Relaxed point defects in MnIrO4 (Cmmm)

Each is one defect in a periodic cell, named by the atoms that it adds and removes. Nearby atoms may have rearranged, and its site needn't be the most stable one. Unless it was free, the lattice is the bulk crystal's, which may come from another functional.

One O vacancy (Ir16Mn16O63, net moment 33.5 μB), relaxed in r2SCAN:
95
Lattice="6.2818 6.2692 -6.1271 6.2818 -6.2692 -6.1271 -6.2818 -6.2692 -6.1271" pbc="T T T"
O 6.345 -5.067 -16.87
O 4.409 -6.269 -15.326
Mn 3.143 -3.131 -15.308
O 5.031 -3.138 -15.316
O 3.149 -8.205 -13.784
Ir 3.148 -6.269 -13.787
O 6.303 -5.072 -13.795
O 3.149 -4.334 -13.784
Ir 6.286 -3.137 -13.786
O 9.425 -1.936 -13.788
O 3.122 -1.931 -13.735
O 1.253 -9.371 -12.254
Mn 3.136 -9.396 -12.254
O 1.891 -6.269 -12.254
O 4.403 -6.269 -12.254
O 1.253 -3.168 -12.254
Mn 3.136 -3.142 -12.254
O 5.034 -3.145 -12.254
O 7.539 -3.139 -12.254
O 3.122 -1.931 -10.774
Ir 3.138 0 -10.828
Ir 0.002 -9.4 -10.724
O 3.149 -8.205 -10.725
O -0.01 -7.465 -10.721
Ir 3.148 -6.269 -10.722
O -0.01 -5.073 -10.721
O 6.303 -5.072 -10.714
O 3.149 -4.334 -10.725
Ir 0.002 -3.138 -10.724
Ir 6.286 -3.137 -10.722
O 9.425 -1.936 -10.721
O 0.063 -1.202 -10.743
O 6.292 -1.2 -10.726
Ir 9.428 0 -10.72
O 6.292 1.2 -10.726
O 1.257 -9.396 -9.194
O -1.892 -6.269 -9.189
Mn -0.006 -6.269 -9.191
O 1.89 -6.269 -9.198
O 4.409 -6.269 -9.183
Mn -3.139 -3.138 -9.181
O -1.25 -3.131 -9.188
O 1.257 -3.143 -9.194
Mn 3.143 -3.131 -9.201
O 5.031 -3.138 -9.193
O 7.538 -3.126 -9.187
Mn 0.025 0 -9.201
O 1.898 0 -9.242
O 4.39 0 -9.193
Mn 6.276 0 -9.19
O 8.171 0 -9.183
O 7.538 3.126 -9.187
O 0.01 -7.469 -7.655
Ir 3.146 -6.269 -7.662
O 0.01 -5.07 -7.655
O 3.143 -4.333 -7.661
Ir 0.004 -3.132 -7.659
Ir 6.284 -3.131 -7.658
O 3.137 -1.933 -7.673
O 0.021 -1.197 -7.668
O 6.272 -1.196 -7.66
Ir 3.139 0 -7.681
O 6.272 1.196 -7.66
O 3.137 1.933 -7.673
Ir 6.284 3.131 -7.658
Ir -3.144 -6.269 -7.554
O 6.345 -5.067 -7.638
O -3.16 -4.338 -7.608
Mn -6.241 -6.269 -6.127
O -1.854 -6.269 -6.127
Mn 0.036 -6.269 -6.127
O 1.896 -6.269 -6.127
O 4.379 -6.269 -6.127
O -1.248 -3.124 -6.127
O 1.258 -3.13 -6.127
Mn 3.144 -3.133 -6.127
O 5.031 -3.136 -6.127
Mn 0.014 0 -6.127
O 1.899 0 -6.127
O 4.38 0 -6.127
Mn 6.277 0 -6.127
Mn 3.144 3.133 -6.127
O 5.031 3.136 -6.127
O -3.16 -4.338 -4.646
O 3.143 -4.333 -4.593
Ir 0.004 -3.132 -4.595
O 3.137 -1.933 -4.582
O 0.021 -1.197 -4.587
Ir 3.139 0 -4.573
O 3.137 1.933 -4.582
Mn -3.139 -3.138 -3.073
O -1.25 -3.131 -3.066
Mn 0.025 0 -3.053
O 1.898 0 -3.012
O 0.063 -1.202 -1.511
